Relaxed surfaces of Zr2ZnN (P63/mmc)

Miller indices refer to the conventional cell with roughly a = 3.3 Å, c = 14.1 Å. A slab's termination, or an adsorbate's site, needn't be the most stable one. Unless it was free, the lattice is the bulk crystal's, which may come from another functional.

A (0001) slab (2 N, 2 Zn and 4 Zr atoms), relaxed in RPBE with the first 3 atoms held:
8
Lattice="3.309 0 0 -1.6545 2.8657 0 0 0 26.8844" pbc="T T F"
Zn 1.655 0.955 12.287
Zr 0 1.91 14.598
N 0 0 15.836
Zr 1.655 0.955 7.495
N 0 0 8.754
Zr 0 1.91 9.968
Zr 1.655 0.955 17.104
Zn 0 1.91 19.302

A (0001) slab with H added as an adsorbate (1 H, 6 N, 6 Zn and 12 Zr atoms), relaxed in RPBE with the first 15 atoms held:
25
Lattice="0 5.7314 0 -4.9636 2.8657 0 0 0 26.8844" pbc="T T F"
Zn -3.309 1.91 6.332
Zn 0 1.91 6.332
Zn -1.655 4.776 6.332
Zr -1.655 0.955 8.531
Zr -3.309 3.821 8.531
Zr 0 3.821 8.531
N 0 0 9.799
N -1.655 2.866 9.799
N -3.309 5.731 9.799
Zr -3.309 1.91 11.037
Zr 0 1.91 11.037
Zr -1.655 4.776 11.037
Zn -1.655 0.955 13.348
Zn -3.309 3.821 13.348
Zn 0 3.821 13.348
Zr 0 1.91 15.65
Zr -3.309 1.91 15.679
Zr -1.655 4.776 15.679
N 0 0.024 16.886
N -1.634 2.854 16.886
N -3.33 5.719 16.886
Zr -1.645 0.961 18.131
Zr -3.319 3.827 18.131
Zr 0 3.81 18.131
H 0 1.91 19.123

A (0001) slab with H added as an adsorbate (1 H, 6 N, 6 Zn and 12 Zr atoms), relaxed in RPBE with the first 15 atoms held:
25
Lattice="0 5.7314 0 -4.9636 2.8657 0 0 0 26.8844" pbc="T T F"
Zn -3.309 1.91 6.332
Zn 0 1.91 6.332
Zn -1.655 4.776 6.332
Zr -1.655 0.955 8.531
Zr -3.309 3.821 8.531
Zr 0 3.821 8.531
N 0 0 9.799
N -1.655 2.866 9.799
N -3.309 5.731 9.799
Zr -3.309 1.91 11.037
Zr 0 1.91 11.037
Zr -1.655 4.776 11.037
Zn -1.655 0.955 13.348
Zn -3.309 3.821 13.348
Zn 0 3.821 13.348
Zr -3.299 1.905 15.662
Zr 0 1.922 15.662
Zr -1.664 4.771 15.662
N 0 0 16.82
N -1.655 2.866 16.903
N -3.309 5.732 16.903
Zr -1.616 0.933 18.143
Zr -3.347 3.799 18.143
Zr 0 3.865 18.144
H 0 0 19.314
